Relaxed surfaces of Mn3FeCo4As2 (I4/mmm)

Miller indices refer to the conventional cell with roughly a = 4.0 Å, c = 16.9 Å. A slab's termination, or an adsorbate's site, needn't be the most stable one. Unless it was free, the lattice is the bulk crystal's, which may come from another functional.

A (001) slab with H added as an adsorbate (16 As, 32 Co, 8 Fe, 1 H and 24 Mn atoms, net moment 0.5 μB), relaxed in r2SCAN with the first 40 atoms held:
81
Lattice="7.8814 0 0 0 7.8814 0 0 0 29.0619" pbc="T T F"
Mn 1.97 1.97 6.024
Mn 5.911 1.97 6.024
Mn 1.97 5.911 6.024
Mn 5.911 5.911 6.024
As 0 0 6.092
As 3.941 0 6.092
As 0 3.941 6.092
As 3.941 3.941 6.092
Co 1.97 0 7.569
Co 5.911 0 7.569
Co 0 1.97 7.569
Co 3.941 1.97 7.569
Co 1.97 3.941 7.569
Co 5.911 3.941 7.569
Co 0 5.911 7.569
Co 3.941 5.911 7.569
Mn 0 0 9.009
Mn 3.941 0 9.009
Fe 1.97 1.97 9.027
Fe 5.911 1.97 9.027
Mn 0 3.941 9.009
Mn 3.941 3.941 9.009
Fe 1.97 5.911 9.027
Fe 5.911 5.911 9.027
Co 1.97 0 10.47
Co 5.911 0 10.47
Co 0 1.97 10.47
Co 3.941 1.97 10.47
Co 1.97 3.941 10.47
Co 5.911 3.941 10.47
Co 0 5.911 10.47
Co 3.941 5.911 10.47
As 0 0 11.851
As 3.941 0 11.851
As 0 3.941 11.851
As 3.941 3.941 11.851
Mn 1.97 1.97 12.144
Mn 5.911 1.97 12.144
Mn 1.97 5.911 12.144
Mn 5.911 5.911 12.144
Mn 0 0 14.409
Mn 3.941 0 14.413
Mn 0 3.941 14.413
Mn 3.941 3.941 14.413
As 1.97 1.97 14.711
As 5.911 1.97 14.711
As 1.97 5.911 14.711
As 5.911 5.911 14.711
Co 1.968 0 16.085
Co 5.913 0 16.085
Co 0 1.968 16.085
Co 3.941 1.969 16.086
Co 1.969 3.941 16.086
Co 5.912 3.941 16.086
Co 0 5.913 16.085
Co 3.941 5.912 16.086
Fe 0 0 17.537
Fe 3.941 0 17.528
Mn 1.967 1.967 17.545
Mn 5.914 1.967 17.545
Fe 0 3.941 17.528
Fe 3.941 3.941 17.524
Mn 1.967 5.914 17.545
Mn 5.914 5.914 17.545
Co 1.966 0 18.989
Co 5.915 0 18.989
Co 0 1.966 18.989
Co 3.941 1.971 18.981
Co 1.971 3.941 18.981
Co 5.911 3.941 18.981
Co 0 5.915 18.989
Co 3.941 5.911 18.981
As 1.965 1.965 20.428
As 5.916 1.965 20.428
As 1.965 5.916 20.428
As 5.916 5.916 20.428
Mn 3.941 0 20.523
Mn 0 3.941 20.523
Mn 3.941 3.941 20.522
Mn 0 0 20.684
H 0 0 22.324

A (001) slab with CO added as an adsorbate (16 As, 1 C, 32 Co, 8 Fe, 24 Mn and 1 O atoms, net moment 0.2 μB), relaxed in r2SCAN with the first 40 atoms held:
82
Lattice="7.8814 0 0 0 7.8814 0 0 0 29.0619" pbc="T T F"
Mn 1.97 1.97 6.024
Mn 5.911 1.97 6.024
Mn 1.97 5.911 6.024
Mn 5.911 5.911 6.024
As 0 0 6.092
As 3.941 0 6.092
As 0 3.941 6.092
As 3.941 3.941 6.092
Co 1.97 0 7.569
Co 5.911 0 7.569
Co 0 1.97 7.569
Co 3.941 1.97 7.569
Co 1.97 3.941 7.569
Co 5.911 3.941 7.569
Co 0 5.911 7.569
Co 3.941 5.911 7.569
Mn 0 0 9.009
Mn 3.941 0 9.009
Fe 1.97 1.97 9.027
Fe 5.911 1.97 9.027
Mn 0 3.941 9.009
Mn 3.941 3.941 9.009
Fe 1.97 5.911 9.027
Fe 5.911 5.911 9.027
Co 1.97 0 10.47
Co 5.911 0 10.47
Co 0 1.97 10.47
Co 3.941 1.97 10.47
Co 1.97 3.941 10.47
Co 5.911 3.941 10.47
Co 0 5.911 10.47
Co 3.941 5.911 10.47
As 0 0 11.851
As 3.941 0 11.851
As 0 3.941 11.851
As 3.941 3.941 11.851
Mn 1.97 1.97 12.144
Mn 5.911 1.97 12.144
Mn 1.97 5.911 12.144
Mn 5.911 5.911 12.144
Mn 0 0 14.414
Mn 3.941 0 14.414
Mn 0 3.941 14.414
Mn 3.941 3.941 14.414
As 1.971 1.97 14.707
As 5.911 1.97 14.707
As 1.971 5.911 14.707
As 5.911 5.911 14.707
Co 1.97 0 16.086
Co 5.912 0 16.086
Co 0 1.97 16.086
Co 3.941 1.969 16.085
Co 1.969 3.941 16.085
Co 5.913 3.941 16.085
Co 0 5.912 16.086
Co 3.941 5.913 16.085
Fe 0 0 17.528
Fe 3.941 0 17.529
Mn 1.968 1.968 17.544
Mn 5.914 1.968 17.544
Fe 0 3.941 17.529
Fe 3.941 3.941 17.523
Mn 1.968 5.914 17.544
Mn 5.914 5.914 17.544
Co 1.957 0 18.999
Co 5.925 0 18.999
Co 0 1.957 18.999
Co 3.941 1.97 18.98
Co 1.97 3.941 18.98
Co 5.912 3.941 18.98
Co 0 5.925 18.999
Co 3.941 5.912 18.98
As 1.976 1.976 20.446
As 5.906 1.976 20.446
As 1.976 5.906 20.446
As 5.906 5.906 20.445
Mn 3.941 0 20.522
Mn 0 3.941 20.522
Mn 3.941 3.941 20.524
Mn 0.001 0 20.623
C 0 0 22.66
O 7.88 7.88 23.796

A (001) slab (16 As, 32 Co, 8 Fe and 24 Mn atoms), relaxed in r2SCAN with the first 40 atoms held:
80
Lattice="7.8814 0 0 0 7.8814 0 0 0 29.0619" pbc="T T F"
Mn 1.97 1.97 6.024
Mn 5.911 1.97 6.024
Mn 1.97 5.911 6.024
Mn 5.911 5.911 6.024
As 0 0 6.092
As 3.941 0 6.092
As 0 3.941 6.092
As 3.941 3.941 6.092
Co 1.97 0 7.569
Co 5.911 0 7.569
Co 0 1.97 7.569
Co 3.941 1.97 7.569
Co 1.97 3.941 7.569
Co 5.911 3.941 7.569
Co 0 5.911 7.569
Co 3.941 5.911 7.569
Mn 0 0 9.009
Mn 3.941 0 9.009
Fe 1.97 1.97 9.027
Fe 5.911 1.97 9.027
Mn 0 3.941 9.009
Mn 3.941 3.941 9.009
Fe 1.97 5.911 9.027
Fe 5.911 5.911 9.027
Co 1.97 0 10.47
Co 5.911 0 10.47
Co 0 1.97 10.47
Co 3.941 1.97 10.47
Co 1.97 3.941 10.47
Co 5.911 3.941 10.47
Co 0 5.911 10.47
Co 3.941 5.911 10.47
As 0 0 11.851
As 3.941 0 11.851
As 0 3.941 11.851
As 3.941 3.941 11.851
Mn 1.97 1.97 12.144
Mn 5.911 1.97 12.144
Mn 1.97 5.911 12.144
Mn 5.911 5.911 12.144
Mn 0 0 14.413
Mn 3.941 0 14.413
Mn 0 3.941 14.413
Mn 3.941 3.941 14.412
As 1.971 1.97 14.706
As 5.911 1.97 14.706
As 1.971 5.911 14.706
As 5.911 5.911 14.706
Co 1.971 0 16.084
Co 5.911 0 16.084
Co 0 1.97 16.084
Co 3.941 1.97 16.083
Co 1.97 3.941 16.083
Co 5.911 3.941 16.083
Co 0 5.911 16.084
Co 3.941 5.911 16.083
Fe 0 0 17.528
Fe 3.941 0 17.528
Mn 1.971 1.971 17.545
Mn 5.911 1.971 17.545
Fe 0 3.941 17.528
Fe 3.941 3.941 17.527
Mn 1.971 5.91 17.545
Mn 5.911 5.91 17.545
Co 1.97 0 18.986
Co 5.912 0 18.986
Co 0 1.97 18.986
Co 3.941 1.971 18.987
Co 1.971 3.941 18.987
Co 5.911 3.941 18.987
Co 0 5.911 18.986
Co 3.941 5.911 18.987
Mn 0.001 0 20.528
Mn 3.941 0 20.529
As 1.97 1.97 20.46
As 5.911 1.97 20.46
Mn 0 3.941 20.529
Mn 3.941 3.941 20.529
As 1.97 5.911 20.46
As 5.911 5.911 20.46
